Relaxed point defects in Gd2Mo3O12 (P-421m)

Each is one defect in a periodic cell, named by the atoms that it adds and removes. Nearby atoms may have rearranged, and its site needn't be the most stable one. Unless it was free, the lattice is the bulk crystal's, which may come from another functional.

One interstitial Si atom (Gd8Mo12O48Si, net moment 2 μB), relaxed in r2SCAN with the lattice free:
69
Lattice="-7.3443 -7.3628 -0.0282 -7.4268 7.4455 0.0504 -0.108 22.1567 -10.4494" pbc="T T T"
Mo -7.447 14.762 -10.427
Mo -3.854 25.814 -10.402
O -5.051 18.986 -9.787
O -6.662 20.886 -9.674
O -7.225 13.36 -9.383
O -7.824 16.181 -9.449
O -2.57 18.016 -9.396
O -9.75 18.272 -9.445
O -12.592 18.783 -9.411
O -7.697 23.731 -9.408
Gd -5.941 19.843 -7.781
Gd -6.006 12.466 -7.705
Gd -1.518 17.146 -7.746
Gd -8.846 17.158 -7.678
O -11.052 13.078 -7.614
O -1.92 14.797 -7.596
O -5.481 14.782 -7.547
O -11.124 16.625 -7.421
O -3.678 12.521 -7.281
O -6.486 17.513 -7.271
O -8.289 19.551 -7.275
O -6.42 10.18 -7.179
O -13.363 14.782 -7.151
O -8.354 12.053 -7.139
O -8.82 14.874 -7.083
O -3.738 16.999 -6.893
Mo -2.159 13.25 -6.803
Mo -9.557 13.324 -6.727
Mo -12.69 16.33 -6.659
Mo -5.31 16.284 -6.662
O -13.295 12.535 -5.464
O -8.723 9.629 -5.381
O -5.78 12.677 -5.378
O -8.776 17.137 -5.353
O -9.501 6.108 -5.085
O -5.038 8.939 -4.974
O -9.937 13.198 -5.021
O -5.557 15.933 -4.947
Mo -5.783 5.153 -3.77
Mo -8.943 2.254 -3.698
Mo -8.876 9.473 -3.651
Mo -6.021 12.672 -3.652
O -9.776 3.735 -3.254
O -4.998 3.662 -3.254
O -10.25 8.344 -3.266
O -2.685 8.253 -3.251
O -7.555 13.427 -3.291
O -4.72 6.491 -3.235
O -7.385 5.353 -3.072
O -7.411 8.719 -3.052
O -5.928 11.047 -3.046
O -7.395 2.048 -2.877
O -9.183 11.057 -2.934
Gd -5.092 1.426 -2.769
Gd -2.406 5.905 -2.765
O -12.069 6.29 -2.776
Gd -9.62 5.979 -2.725
Gd -5.044 8.836 -2.584
O -5.978 0.2 -1.09
O -11.359 2.443 -1.007
O -3.547 5.018 -1.043
O -8.776 7.107 -0.987
O -8.918 -0.4 -0.938
O -4.032 2.202 -0.909
O -10.713 5.017 -0.901
O -5.967 7.672 -0.841
Mo -5.118 -1.597 -0.664
Mo -7.541 0.174 -0.004
Si -10.993 3.619 0.008
